Relaxed structures from a DFT study of the fcc Cu(111) / 12 Si atoms per nm² / fcc Cu(111) junction

They can include metastable forms and reference structures, such as a clean host or a free molecule. Learned potentials proposed many of the starting structures, and made any amorphous part.

The stack (Cu123Si8), relaxed in r2SCAN under constraints:
131
Lattice="8.7585 0 0 -4.3793 7.5851 0 0 0 34" pbc="T T F"
Cu 2.92 0 6.5
Cu 7.299 0 6.5
Cu 0.73 1.264 6.5
Cu 5.109 1.264 6.5
Cu -1.46 2.528 6.5
Cu 2.92 2.528 6.5
Cu 0.73 3.793 6.5
Cu 5.109 3.793 6.5
Cu -1.46 5.057 6.5
Cu 2.92 5.057 6.5
Cu -3.649 6.321 6.5
Cu 0.73 6.321 6.5
Cu 1.46 0 8.564
Cu 5.839 0 8.564
Cu -0.73 1.264 8.564
Cu 3.649 1.264 8.564
Cu 1.46 2.528 8.564
Cu 5.839 2.528 8.564
Cu -0.73 3.793 8.564
Cu 3.649 3.793 8.564
Cu -2.92 5.057 8.564
Cu 1.46 5.057 8.564
Cu -0.73 6.321 8.564
Cu 3.649 6.321 8.564
Cu 0.003 0.002 10.619
Cu 4.385 0.002 10.623
Cu 2.194 1.26 10.625
Cu 6.571 1.263 10.622
Cu 0 2.525 10.628
Cu 4.381 2.531 10.615
Cu -2.184 3.792 10.631
Cu 2.193 3.792 10.617
Cu 0.004 5.059 10.619
Cu 4.38 5.053 10.618
Cu -2.184 6.317 10.622
Cu 2.194 6.323 10.626
Cu 7.312 0.003 12.692
Cu 0.745 1.264 12.689
Cu 5.095 1.289 12.678
Cu 2.904 2.531 12.68
Cu 7.291 2.515 12.706
Cu 0.744 3.789 12.669
Cu 5.106 3.796 12.688
Cu -1.436 5.065 12.699
Cu 2.918 5.066 12.686
Cu 0.734 6.333 12.689
Cu 5.105 6.304 12.66
Cu -1.45 7.576 12.687
Cu 5.852 0.036 14.739
Si -0.605 1.23 14.727
Si 5.773 2.569 14.72
Cu 3.607 3.81 14.748
Cu 1.411 5.056 14.735
Cu -2.889 7.56 14.747
Cu 3.651 1.252 14.771
Cu 1.461 2.492 14.832
Cu -0.741 3.735 14.755
Cu 5.835 5.061 14.759
Si -0.741 6.3 14.76
Cu 3.644 6.361 14.789
Cu 2.894 0 16.834
Cu 5.127 1.263 16.812
Cu -1.376 2.444 16.757
Si 2.928 2.507 16.813
Cu 5.116 3.752 16.785
Cu -1.422 5.034 16.797
Cu 2.946 5.055 16.825
Cu 0.772 6.343 16.795
Si 2.923 7.577 16.833
Cu 0.779 3.793 16.88
Cu -3.647 6.355 16.862
Cu -0.662 1.192 18.812
Cu 1.475 2.462 18.83
Si -0.756 3.694 18.834
Cu 3.658 1.237 18.863
Cu 5.875 2.498 18.887
Cu 3.671 3.759 18.864
Cu -2.865 5.018 18.874
Si 1.539 5.08 18.909
Cu -0.659 6.256 18.876
Cu 3.712 6.299 18.894
Si -2.851 7.524 18.923
Cu 1.491 7.566 18.892
Cu 0.791 1.208 20.92
Cu -1.403 2.482 20.921
Cu 0.778 3.761 20.884
Cu -1.412 4.982 20.936
Cu 2.961 5.017 20.94
Cu -1.404 7.526 20.94
Cu 5.149 1.235 20.953
Cu 2.969 2.483 20.957
Cu 5.135 3.747 20.962
Cu -3.596 6.273 20.954
Cu 0.79 6.29 20.955
Cu 2.965 7.564 20.967
Cu 2.233 1.217 23.004
Cu 6.614 1.231 23.006
Cu 0.049 2.489 22.983
Cu 4.418 2.487 23.019
Cu -2.148 3.749 23.003
Cu 2.225 3.751 22.999
Cu 0.045 5.013 23
Cu 4.418 5.017 23.006
Cu -2.14 6.272 23.005
Cu 2.237 6.28 23.015
Cu -4.331 7.548 23.009
Cu 0.046 7.544 23.006
Cu -0.691 1.222 25.063
Cu 3.689 1.222 25.063
Cu 1.499 2.486 25.063
Cu 5.878 2.486 25.063
Cu -0.691 3.75 25.063
Cu 3.689 3.75 25.063
Cu -2.88 5.014 25.063
Cu 1.499 5.014 25.063
Cu -0.691 6.278 25.063
Cu 3.689 6.278 25.063
Cu -2.88 7.543 25.063
Cu 1.499 7.543 25.063
Cu 0.769 1.222 27.127
Cu 5.148 1.222 27.127
Cu -1.42 2.486 27.127
Cu 2.959 2.486 27.127
Cu 0.769 3.75 27.127
Cu 5.148 3.75 27.127
Cu -1.42 5.014 27.127
Cu 2.959 5.014 27.127
Cu -3.61 6.278 27.127
Cu 0.769 6.278 27.127
Cu -1.42 7.543 27.127
Cu 2.959 7.543 27.127

One of the parted halves (Cu68Si4), relaxed in r2SCAN with the first 24 atoms held:
72
Lattice="8.7585 0 0 -4.3793 7.5851 0 0 0 34" pbc="T T F"
Cu 2.92 0 6.5
Cu 7.299 0 6.5
Cu 0.73 1.264 6.5
Cu 5.109 1.264 6.5
Cu -1.46 2.528 6.5
Cu 2.92 2.528 6.5
Cu 0.73 3.793 6.5
Cu 5.109 3.793 6.5
Cu -1.46 5.057 6.5
Cu 2.92 5.057 6.5
Cu -3.649 6.321 6.5
Cu 0.73 6.321 6.5
Cu 1.46 0 8.564
Cu 5.839 0 8.564
Cu -0.73 1.264 8.564
Cu 3.649 1.264 8.564
Cu 1.46 2.528 8.564
Cu 5.839 2.528 8.564
Cu -0.73 3.793 8.564
Cu 3.649 3.793 8.564
Cu -2.92 5.057 8.564
Cu 1.46 5.057 8.564
Cu -0.73 6.321 8.564
Cu 3.649 6.321 8.564
Cu 4.382 0.001 10.621
Cu 2.197 1.264 10.623
Cu 6.575 1.265 10.616
Cu 0.009 2.531 10.617
Cu 4.388 2.531 10.622
Cu -2.188 3.794 10.619
Cu 2.197 3.792 10.621
Cu 0.009 5.058 10.618
Cu 4.389 5.055 10.621
Cu -2.183 6.324 10.621
Cu 2.198 6.32 10.62
Cu -4.372 7.582 10.622
Cu 7.308 0.001 12.675
Cu 0.734 1.268 12.693
Cu 5.119 1.263 12.693
Cu -1.448 2.528 12.674
Cu 2.927 2.519 12.693
Cu 0.744 3.793 12.682
Cu 5.114 3.788 12.703
Cu -1.446 5.057 12.686
Cu 2.934 5.055 12.691
Cu -3.64 6.314 12.7
Cu 0.739 6.323 12.688
Cu -1.454 7.581 12.689
Cu 8.756 0.002 14.747
Cu -2.167 3.791 14.736
Cu 2.209 6.34 14.737
Cu 4.378 0 14.758
Cu 2.181 1.233 14.763
Cu 6.598 1.27 14.759
Cu 4.379 2.518 14.769
Cu 0.01 2.559 14.765
Cu 2.207 3.788 14.751
Cu 4.401 5.049 14.781
Cu 0.042 5.058 14.753
Cu -2.167 6.308 14.767
Si 7.225 2.56 16.794
Si 0.804 3.82 16.807
Cu 5.141 3.773 16.822
Cu 2.956 5.028 16.85
Si 2.934 7.488 16.805
Si -1.446 7.575 16.811
Cu 5.137 1.216 16.878
Cu 0.613 1.327 16.906
Cu 2.894 2.472 16.855
Cu -1.404 5.046 16.872
Cu 0.752 6.305 16.891
Cu -3.605 6.375 16.851

One of the parted halves (Cu56Si4), relaxed in r2SCAN with the first 24 atoms held:
60
Lattice="8.7585 0 0 -4.3793 7.5851 0 0 0 34" pbc="T T F"
Cu -0.021 0.035 25.102
Cu 4.358 0.035 25.102
Cu 2.168 1.3 25.102
Cu 6.548 1.3 25.102
Cu -0.021 2.564 25.102
Cu 4.358 2.564 25.102
Cu -2.211 3.828 25.102
Cu 2.168 3.828 25.102
Cu -0.021 5.092 25.102
Cu 4.358 5.092 25.102
Cu -2.211 6.356 25.102
Cu 2.168 6.356 25.102
Cu 1.439 0.035 27.166
Cu 5.818 0.035 27.166
Cu -0.751 1.3 27.166
Cu 3.628 1.3 27.166
Cu 1.439 2.564 27.166
Cu 5.818 2.564 27.166
Cu -0.751 3.828 27.166
Cu 3.628 3.828 27.166
Cu -2.941 5.092 27.166
Cu 1.439 5.092 27.166
Cu -0.751 6.356 27.166
Cu 3.628 6.356 27.166
Cu -0.006 0.048 18.9
Cu 4.372 0.03 18.898
Si 6.561 1.144 18.945
Cu 2.183 1.398 18.91
Cu -0.092 2.582 18.885
Cu 4.46 2.569 18.867
Si -2.188 3.832 18.939
Si 2.182 3.833 18.933
Cu -0.089 5.081 18.885
Cu 4.46 5.094 18.867
Cu 2.185 6.268 18.909
Si -2.198 6.519 18.943
Cu 1.451 0.049 20.997
Cu 5.83 0.027 20.997
Cu -0.743 1.289 20.988
Cu 3.645 1.32 20.99
Cu 1.429 2.575 20.981
Cu 5.845 2.561 20.988
Cu -0.761 3.832 21.014
Cu 3.625 3.83 20.97
Cu -2.914 5.1 20.988
Cu 1.43 5.086 20.98
Cu 3.644 6.34 20.99
Cu -0.743 6.374 20.987
Cu 2.91 0.041 23.045
Cu 7.29 0.032 23.045
Cu 0.718 1.306 23.04
Cu 5.096 1.301 23.048
Cu 2.91 2.564 23.044
Cu 0.714 3.829 23.047
Cu 5.095 3.829 23.036
Cu 2.91 5.095 23.044
Cu -3.663 6.357 23.048
Cu 0.718 6.352 23.04
Cu -1.467 2.564 23.062
Cu -1.467 5.095 23.062

One of the parted halves (Cu67Si5), relaxed in r2SCAN with the first 24 atoms held:
72
Lattice="8.7585 0 0 -4.3793 7.5851 0 0 0 34" pbc="T T F"
Cu 2.92 0 6.5
Cu 7.299 0 6.5
Cu 0.73 1.264 6.5
Cu 5.109 1.264 6.5
Cu -1.46 2.528 6.5
Cu 2.92 2.528 6.5
Cu 0.73 3.793 6.5
Cu 5.109 3.793 6.5
Cu -1.46 5.057 6.5
Cu 2.92 5.057 6.5
Cu -3.649 6.321 6.5
Cu 0.73 6.321 6.5
Cu 1.46 0 8.564
Cu 5.839 0 8.564
Cu -0.73 1.264 8.564
Cu 3.649 1.264 8.564
Cu 1.46 2.528 8.564
Cu 5.839 2.528 8.564
Cu -0.73 3.793 8.564
Cu 3.649 3.793 8.564
Cu -2.92 5.057 8.564
Cu 1.46 5.057 8.564
Cu -0.73 6.321 8.564
Cu 3.649 6.321 8.564
Cu 4.382 0.004 10.619
Cu 2.198 1.264 10.619
Cu 6.573 1.265 10.621
Cu 0.004 2.53 10.625
Cu 4.383 2.527 10.624
Cu -2.181 3.793 10.619
Cu 2.194 3.793 10.622
Cu 0.003 5.053 10.618
Cu 4.382 5.06 10.618
Cu -2.186 6.322 10.613
Cu 2.196 6.321 10.624
Cu -4.377 7.583 10.618
Cu 2.927 0 12.689
Cu 7.306 0.001 12.697
Cu 0.744 1.254 12.663
Cu 5.117 1.265 12.701
Cu -1.453 2.53 12.7
Cu 2.925 2.53 12.699
Cu 0.737 3.796 12.702
Cu 5.123 3.805 12.662
Cu -1.455 5.063 12.688
Cu 2.928 5.059 12.697
Cu -3.639 6.323 12.691
Cu 0.722 6.322 12.664
Si 6.579 1.261 14.725
Si 2.2 3.797 14.724
Cu 2.195 6.321 14.749
Cu 0.006 0.016 14.766
Cu 2.189 1.273 14.765
Cu 0.012 2.526 14.757
Cu 4.392 2.531 14.756
Cu 6.568 3.786 14.764
Cu 4.385 5.042 14.765
Cu 0.022 5.064 14.769
Cu -2.181 6.324 14.753
Cu 0.022 7.579 14.769
Cu 7.274 -0.001 16.83
Cu 5.125 1.291 16.834
Cu -1.443 2.509 16.828
Cu 2.937 2.548 16.828
Cu 0.745 3.768 16.833
Cu 2.896 5.058 16.83
Cu 2.927 0.003 16.858
Si 0.75 1.225 16.857
Si 5.129 3.831 16.856
Cu -1.453 5.053 16.857
Si 0.7 6.321 16.86
Cu 5.103 6.32 16.863

One of the parted halves (Cu57Si3), relaxed in r2SCAN with the first 24 atoms held:
60
Lattice="8.7585 0 0 -4.3793 7.5851 0 0 0 34" pbc="T T F"
Cu -0.021 0.035 25.102
Cu 4.358 0.035 25.102
Cu 2.168 1.3 25.102
Cu 6.548 1.3 25.102
Cu -0.021 2.564 25.102
Cu 4.358 2.564 25.102
Cu -2.211 3.828 25.102
Cu 2.168 3.828 25.102
Cu -0.021 5.092 25.102
Cu 4.358 5.092 25.102
Cu -2.211 6.356 25.102
Cu 2.168 6.356 25.102
Cu 1.439 0.035 27.166
Cu 5.818 0.035 27.166
Cu -0.751 1.3 27.166
Cu 3.628 1.3 27.166
Cu 1.439 2.564 27.166
Cu 5.818 2.564 27.166
Cu -0.751 3.828 27.166
Cu 3.628 3.828 27.166
Cu -2.941 5.092 27.166
Cu 1.439 5.092 27.166
Cu -0.751 6.356 27.166
Cu 3.628 6.356 27.166
Cu -0.011 0.035 18.914
Cu 4.368 0.038 18.914
Cu 2.18 1.302 18.917
Si 6.557 1.3 18.941
Cu -0.012 2.567 18.915
Cu 4.368 2.564 18.913
Cu -2.2 3.829 18.917
Si 2.179 3.828 18.941
Cu -0.012 5.092 18.914
Cu 4.368 5.095 18.914
Si -2.203 6.357 18.94
Cu 2.18 6.357 18.916
Cu 1.454 0.035 20.984
Cu 5.832 0.037 20.984
Cu -0.739 1.3 20.982
Cu 3.644 1.301 21.007
Cu 1.454 2.566 20.984
Cu 5.833 2.563 20.984
Cu -0.736 3.829 21.008
Cu 3.641 3.829 20.982
Cu -2.926 5.095 20.984
Cu 1.453 5.091 20.983
Cu -0.739 6.357 20.982
Cu 3.644 6.357 21.007
Cu 2.91 0.038 23.049
Cu 7.289 0.033 23.049
Cu 0.72 1.3 23.036
Cu -1.47 2.566 23.049
Cu 2.91 2.562 23.049
Cu 5.099 3.828 23.036
Cu -1.469 5.09 23.049
Cu 2.909 5.094 23.048
Cu 0.719 6.356 23.036
Cu 5.098 1.3 23.051
Cu 0.718 3.828 23.052
Cu -3.661 6.357 23.051

One of the parted halves (Cu57Si3), relaxed in r2SCAN with the first 24 atoms held:
60
Lattice="8.7585 0 0 -4.3793 7.5851 0 0 0 34" pbc="T T F"
Cu 2.92 0 6.5
Cu 7.299 0 6.5
Cu 0.73 1.264 6.5
Cu 5.109 1.264 6.5
Cu -1.46 2.528 6.5
Cu 2.92 2.528 6.5
Cu 0.73 3.793 6.5
Cu 5.109 3.793 6.5
Cu -1.46 5.057 6.5
Cu 2.92 5.057 6.5
Cu -3.649 6.321 6.5
Cu 0.73 6.321 6.5
Cu 1.46 0 8.564
Cu 5.839 0 8.564
Cu -0.73 1.264 8.564
Cu 3.649 1.264 8.564
Cu 1.46 2.528 8.564
Cu 5.839 2.528 8.564
Cu -0.73 3.793 8.564
Cu 3.649 3.793 8.564
Cu -2.92 5.057 8.564
Cu 1.46 5.057 8.564
Cu -0.73 6.321 8.564
Cu 3.649 6.321 8.564
Cu 0.009 0 10.633
Cu 4.385 0 10.613
Cu 2.194 1.264 10.625
Cu 6.58 1.261 10.622
Cu 0.011 2.527 10.624
Cu 4.388 2.528 10.614
Cu -2.178 3.789 10.614
Cu 2.201 3.796 10.614
Cu 0.008 5.057 10.614
Cu 4.391 5.058 10.624
Cu -2.185 6.321 10.624
Cu 2.201 6.323 10.622
Cu 2.93 0 12.685
Cu 7.309 0 12.694
Cu 0.74 1.266 12.696
Cu 5.103 1.253 12.672
Cu -1.448 2.532 12.682
Cu 2.93 2.549 12.673
Cu 0.757 3.805 12.676
Cu 5.137 3.78 12.676
Cu -1.45 5.036 12.673
Cu 2.932 5.052 12.682
Cu -3.639 6.319 12.696
Cu 0.723 6.331 12.672
Cu 0.012 0 14.716
Si 4.392 0.001 14.723
Si -2.178 3.792 14.73
Si 2.202 3.791 14.73
Cu 2.228 1.28 14.764
Cu 6.555 1.282 14.763
Cu 4.391 2.526 14.799
Cu 0.011 2.567 14.77
Cu 4.391 5.018 14.768
Cu 0.012 5.06 14.799
Cu -2.151 6.305 14.765
Cu 2.175 6.302 14.762

One of the parted halves (Cu67Si5), relaxed in r2SCAN with the first 24 atoms held:
72
Lattice="8.7585 0 0 -4.3793 7.5851 0 0 0 34" pbc="T T F"
Cu -0.021 0.035 25.102
Cu 4.358 0.035 25.102
Cu 2.168 1.3 25.102
Cu 6.548 1.3 25.102
Cu -0.021 2.564 25.102
Cu 4.358 2.564 25.102
Cu -2.211 3.828 25.102
Cu 2.168 3.828 25.102
Cu -0.021 5.092 25.102
Cu 4.358 5.092 25.102
Cu -2.211 6.356 25.102
Cu 2.168 6.356 25.102
Cu 1.439 0.035 27.166
Cu 5.818 0.035 27.166
Cu -0.751 1.3 27.166
Cu 3.628 1.3 27.166
Cu 1.439 2.564 27.166
Cu 5.818 2.564 27.166
Cu -0.751 3.828 27.166
Cu 3.628 3.828 27.166
Cu -2.941 5.092 27.166
Cu 1.439 5.092 27.166
Cu -0.751 6.356 27.166
Cu 3.628 6.356 27.166
Cu 1.547 0.045 16.782
Cu 5.761 0.024 16.776
Si 3.638 1.339 16.826
Cu 8.015 1.257 16.84
Cu 5.756 2.549 16.823
Cu -0.768 3.805 16.841
Cu 3.621 3.904 16.819
Cu -2.942 5.138 16.804
Cu 1.444 5.124 16.824
Si 3.652 6.413 16.817
Cu 1.473 2.58 16.911
Si -0.743 6.263 16.851
Cu 0.013 0.017 18.909
Cu 4.339 0.042 18.899
Cu 2.161 1.32 18.938
Cu 6.532 1.29 18.911
Si -0.087 2.517 18.859
Cu 4.319 2.57 18.917
Cu 6.54 3.805 18.892
Si 2.2 3.89 18.908
Cu 0.012 5.072 18.936
Cu 4.382 5.107 18.91
Cu -2.165 6.34 18.926
Cu 2.204 6.373 18.915
Cu 1.442 2.579 20.939
Cu 1.47 0.022 20.995
Cu 5.826 0.039 20.982
Cu -0.734 1.301 20.952
Cu 3.642 1.28 21.003
Cu 5.802 2.561 20.985
Cu -0.756 3.815 20.959
Cu 3.628 3.835 20.969
Cu -2.929 5.087 20.981
Cu 1.465 5.112 20.975
Cu -0.734 6.349 20.995
Cu 3.661 6.377 21.001
Cu 7.283 0.041 23.041
Cu 0.712 1.305 23.033
Cu -1.479 2.56 23.037
Cu 2.897 2.565 23.035
Cu 0.712 3.827 23.029
Cu 5.086 3.826 23.044
Cu -1.476 5.084 23.041
Cu 2.903 5.094 23.046
Cu 0.715 6.355 23.049
Cu 2.906 0.03 23.059
Cu 5.092 1.301 23.054
Cu -3.663 6.355 23.055

One of the parted halves (Cu68Si4), relaxed in r2SCAN with the first 24 atoms held:
72
Lattice="8.7585 0 0 -4.3793 7.5851 0 0 0 34" pbc="T T F"
Cu 2.92 0 6.5
Cu 7.299 0 6.5
Cu 0.73 1.264 6.5
Cu 5.109 1.264 6.5
Cu -1.46 2.528 6.5
Cu 2.92 2.528 6.5
Cu 0.73 3.793 6.5
Cu 5.109 3.793 6.5
Cu -1.46 5.057 6.5
Cu 2.92 5.057 6.5
Cu -3.649 6.321 6.5
Cu 0.73 6.321 6.5
Cu 1.46 0 8.564
Cu 5.839 0 8.564
Cu -0.73 1.264 8.564
Cu 3.649 1.264 8.564
Cu 1.46 2.528 8.564
Cu 5.839 2.528 8.564
Cu -0.73 3.793 8.564
Cu 3.649 3.793 8.564
Cu -2.92 5.057 8.564
Cu 1.46 5.057 8.564
Cu -0.73 6.321 8.564
Cu 3.649 6.321 8.564
Cu 2.195 1.264 10.622
Cu 6.577 1.262 10.61
Cu 0.013 2.529 10.616
Cu 4.389 2.529 10.62
Cu -2.185 3.792 10.62
Cu 2.198 3.792 10.617
Cu 0.009 5.058 10.621
Cu 4.388 5.056 10.621
Cu -2.18 6.322 10.616
Cu 2.199 6.32 10.622
Cu -4.372 7.583 10.622
Cu 0.005 7.582 10.616
Cu 7.311 0.004 12.689
Cu 0.738 1.264 12.697
Cu 5.126 1.26 12.669
Cu -1.441 2.524 12.669
Cu 2.933 2.531 12.687
Cu 0.749 3.792 12.687
Cu 5.121 3.795 12.703
Cu -1.448 5.059 12.687
Cu 2.934 5.054 12.69
Cu -3.632 6.32 12.691
Cu 0.747 6.326 12.697
Cu -1.447 7.58 12.688
Cu 2.201 1.257 14.748
Cu 6.578 1.278 14.731
Cu 0.027 5.061 14.747
Cu 0.003 0.009 14.766
Cu 0.026 2.541 14.758
Cu 4.399 2.507 14.757
Cu -2.156 3.78 14.755
Cu 2.223 3.797 14.755
Cu 4.39 5.068 14.775
Cu -2.182 6.309 14.756
Cu 2.207 6.34 14.765
Cu 0.005 7.584 14.758
Si 3.532 1.187 16.812
Cu 1.471 2.523 16.848
Si 5.861 2.525 16.799
Si -0.58 3.876 16.81
Cu 1.559 5.104 16.846
Si 3.669 6.317 16.823
Cu -2.982 7.536 16.846
Cu 5.824 0.082 16.869
Cu 7.988 1.332 16.868
Cu 3.718 3.716 16.882
Cu -2.859 4.978 16.881
Cu -0.704 6.325 16.851

One of the parted halves (Cu56Si4), relaxed in r2SCAN with the first 24 atoms held:
60
Lattice="8.7585 0 0 -4.3793 7.5851 0 0 0 34" pbc="T T F"
Cu -0.021 0.035 25.102
Cu 4.358 0.035 25.102
Cu 2.168 1.3 25.102
Cu 6.548 1.3 25.102
Cu -0.021 2.564 25.102
Cu 4.358 2.564 25.102
Cu -2.211 3.828 25.102
Cu 2.168 3.828 25.102
Cu -0.021 5.092 25.102
Cu 4.358 5.092 25.102
Cu -2.211 6.356 25.102
Cu 2.168 6.356 25.102
Cu 1.439 0.035 27.166
Cu 5.818 0.035 27.166
Cu -0.751 1.3 27.166
Cu 3.628 1.3 27.166
Cu 1.439 2.564 27.166
Cu 5.818 2.564 27.166
Cu -0.751 3.828 27.166
Cu 3.628 3.828 27.166
Cu -2.941 5.092 27.166
Cu 1.439 5.092 27.166
Cu -0.751 6.356 27.166
Cu 3.628 6.356 27.166
Cu -2.082 3.908 18.832
Cu 4.311 0.044 18.863
Cu 8.712 0.031 18.901
Cu 2.158 1.302 18.854
Cu 6.525 1.36 18.888
Si -0.015 2.504 18.928
Si 4.363 2.561 18.93
Cu 2.159 3.8 18.871
Cu 4.403 5.037 18.893
Si 0.062 5.152 18.931
Cu 2.153 6.349 18.922
Si -2.285 6.402 18.932
Cu 1.464 0.023 21.006
Cu 5.829 0.059 20.974
Cu -0.745 1.303 20.989
Cu 3.646 1.314 20.985
Cu 1.437 2.541 20.99
Cu 5.815 2.603 20.979
Cu -0.712 3.82 20.972
Cu 3.625 3.829 20.976
Cu -2.922 5.109 20.998
Cu 1.449 5.091 21.004
Cu -0.739 6.344 20.98
Cu 3.629 6.358 20.966
Cu 2.916 0.039 23.048
Cu 7.284 0.036 23.034
Cu 0.717 1.296 23.049
Cu 5.101 1.301 23.045
Cu -1.48 2.57 23.037
Cu 2.899 2.565 23.043
Cu 5.097 3.836 23.044
Cu 2.91 5.091 23.035
Cu 0.717 6.364 23.038
Cu 5.086 6.357 23.048
Cu 0.722 3.828 23.059
Cu -1.47 5.084 23.054

One of the parted halves (Cu57Si3), relaxed in r2SCAN with the first 24 atoms held:
60
Lattice="8.7585 0 0 -4.3793 7.5851 0 0 0 34" pbc="T T F"
Cu 2.92 0 6.5
Cu 7.299 0 6.5
Cu 0.73 1.264 6.5
Cu 5.109 1.264 6.5
Cu -1.46 2.528 6.5
Cu 2.92 2.528 6.5
Cu 0.73 3.793 6.5
Cu 5.109 3.793 6.5
Cu -1.46 5.057 6.5
Cu 2.92 5.057 6.5
Cu -3.649 6.321 6.5
Cu 0.73 6.321 6.5
Cu 1.46 0 8.564
Cu 5.839 0 8.564
Cu -0.73 1.264 8.564
Cu 3.649 1.264 8.564
Cu 1.46 2.528 8.564
Cu 5.839 2.528 8.564
Cu -0.73 3.793 8.564
Cu 3.649 3.793 8.564
Cu -2.92 5.057 8.564
Cu 1.46 5.057 8.564
Cu -0.73 6.321 8.564
Cu 3.649 6.321 8.564
Cu 2.203 1.265 10.618
Cu 6.581 1.264 10.62
Cu 0.01 2.527 10.609
Cu 4.388 2.523 10.618
Cu -2.185 3.788 10.609
Cu 2.204 3.795 10.628
Cu 0.005 5.053 10.615
Cu 4.383 5.06 10.63
Cu -2.187 6.323 10.621
Cu 2.199 6.317 10.632
Cu -4.372 7.584 10.625
Cu 0.009 7.58 10.619
Cu 7.309 0.005 12.682
Cu 5.128 1.242 12.676
Cu 0.754 1.281 12.671
Cu -1.435 2.544 12.69
Cu 2.952 2.535 12.684
Cu 0.739 3.789 12.668
Cu 5.125 3.781 12.67
Cu -1.473 5.042 12.662
Cu 2.926 5.06 12.712
Cu -3.641 6.342 12.697
Cu 0.717 6.309 12.688
Cu -1.444 7.582 12.684
Cu 0.022 0.041 14.74
Si 4.413 0.004 14.73
Si 0.086 2.502 14.739
Cu 2.183 3.773 14.74
Si 6.522 3.83 14.736
Cu 4.374 5.072 14.743
Cu 2.152 6.368 14.743
Cu 2.262 1.235 14.772
Cu 6.619 1.346 14.803
Cu 4.428 2.528 14.772
Cu -0.028 4.99 14.785
Cu -2.142 6.301 14.764

One of the parted halves (Cu67Si5), relaxed in r2SCAN with the first 24 atoms held:
72
Lattice="8.7585 0 0 -4.3793 7.5851 0 0 0 34" pbc="T T F"
Cu -0.021 0.035 25.102
Cu 4.358 0.035 25.102
Cu 2.168 1.3 25.102
Cu 6.548 1.3 25.102
Cu -0.021 2.564 25.102
Cu 4.358 2.564 25.102
Cu -2.211 3.828 25.102
Cu 2.168 3.828 25.102
Cu -0.021 5.092 25.102
Cu 4.358 5.092 25.102
Cu -2.211 6.356 25.102
Cu 2.168 6.356 25.102
Cu 1.439 0.035 27.166
Cu 5.818 0.035 27.166
Cu -0.751 1.3 27.166
Cu 3.628 1.3 27.166
Cu 1.439 2.564 27.166
Cu 5.818 2.564 27.166
Cu -0.751 3.828 27.166
Cu 3.628 3.828 27.166
Cu -2.941 5.092 27.166
Cu 1.439 5.092 27.166
Cu -0.751 6.356 27.166
Cu 3.628 6.356 27.166
Cu 2.904 0.021 16.804
Cu 7.337 0.006 16.846
Cu 0.711 1.229 16.782
Cu 5.126 1.308 16.837
Si 2.926 2.489 16.751
Si -1.464 2.575 16.829
Cu 0.753 3.739 16.847
Cu 5.13 3.804 16.753
Cu 2.932 4.984 16.826
Cu -1.475 5.061 16.825
Si 5.091 6.302 16.776
Cu 0.73 6.334 16.866
Cu 4.365 0.02 18.896
Cu 2.167 1.337 18.893
Cu 6.565 1.264 18.908
Cu -0.028 2.522 18.915
Cu 4.323 2.578 18.89
Cu 6.558 3.78 18.919
Cu 0.003 5.058 18.899
Cu 4.395 5.108 18.899
Cu 2.206 6.33 18.899
Cu -2.21 6.352 18.887
Si 0.024 0.013 18.977
Si 2.183 3.839 18.961
Cu 1.469 0.046 20.971
Cu 5.815 0.03 20.974
Cu -0.737 1.298 20.994
Cu 3.649 1.285 20.978
Cu 1.454 2.586 20.987
Cu 5.82 2.552 20.968
Cu -0.754 3.825 20.995
Cu 3.653 3.838 20.967
Cu -2.917 5.078 20.98
Cu 1.451 5.101 20.975
Cu -0.741 6.345 20.95
Cu 3.654 6.373 20.995
Cu 2.908 0.033 23.039
Cu 0.717 1.298 23.049
Cu 5.093 1.297 23.046
Cu -1.479 2.562 23.043
Cu 2.905 2.564 23.038
Cu 5.095 3.828 23.045
Cu -1.473 5.096 23.047
Cu 2.903 5.089 23.042
Cu -3.662 6.357 23.042
Cu 0.711 6.355 23.039
Cu 7.278 0.033 23.053
Cu 0.713 3.829 23.05

One of the parted halves (Cu67Si5), relaxed in r2SCAN with the first 24 atoms held:
72
Lattice="8.7585 0 0 -4.3793 7.5851 0 0 0 34" pbc="T T F"
Cu 2.92 0 6.5
Cu 7.299 0 6.5
Cu 0.73 1.264 6.5
Cu 5.109 1.264 6.5
Cu -1.46 2.528 6.5
Cu 2.92 2.528 6.5
Cu 0.73 3.793 6.5
Cu 5.109 3.793 6.5
Cu -1.46 5.057 6.5
Cu 2.92 5.057 6.5
Cu -3.649 6.321 6.5
Cu 0.73 6.321 6.5
Cu 1.46 0 8.564
Cu 5.839 0 8.564
Cu -0.73 1.264 8.564
Cu 3.649 1.264 8.564
Cu 1.46 2.528 8.564
Cu 5.839 2.528 8.564
Cu -0.73 3.793 8.564
Cu 3.649 3.793 8.564
Cu -2.92 5.057 8.564
Cu 1.46 5.057 8.564
Cu -0.73 6.321 8.564
Cu 3.649 6.321 8.564
Cu 0.009 0.002 10.616
Cu 2.191 1.267 10.623
Cu 6.576 1.267 10.622
Cu 0.008 2.527 10.633
Cu 4.388 2.528 10.618
Cu 2.195 3.793 10.612
Cu 6.569 3.786 10.629
Cu 0.002 5.055 10.626
Cu 4.384 5.053 10.626
Cu -2.183 6.321 10.615
Cu 2.193 6.321 10.619
Cu 0.004 7.582 10.618
Cu 5.12 1.249 12.678
Cu 0.746 1.266 12.722
Cu -1.438 2.54 12.711
Cu 2.936 2.539 12.67
Cu 0.745 3.791 12.688
Cu 5.11 3.786 12.72
Cu -1.472 5.044 12.675
Cu 2.92 5.062 12.688
Cu -3.647 6.332 12.668
Cu 0.735 6.307 12.696
Cu -1.452 7.582 12.683
Cu 2.934 7.583 12.662
Si 4.411 0 14.698
Cu 6.607 1.336 14.746
Cu 2.169 3.789 14.741
Cu -2.175 6.298 14.737
Cu 2.261 1.211 14.791
Si 0.081 2.475 14.772
Cu 4.366 2.507 14.786
Si 6.479 3.832 14.776
Cu -0.007 5.038 14.77
Cu 4.332 5.072 14.761
Cu 2.18 6.366 14.77
Cu -4.36 7.58 14.772
Cu 5.809 0.054 16.819
Cu 8.024 1.235 16.844
Cu 1.459 2.528 16.813
Cu -0.752 3.784 16.767
Cu -2.937 5.089 16.822
Si 3.652 6.328 16.844
Cu -0.718 6.407 16.801
Cu 1.451 0.003 16.919
Cu 5.797 2.558 16.861
Cu 3.624 3.818 16.89
Cu 1.485 5.097 16.861
Si 3.617 1.321 16.951
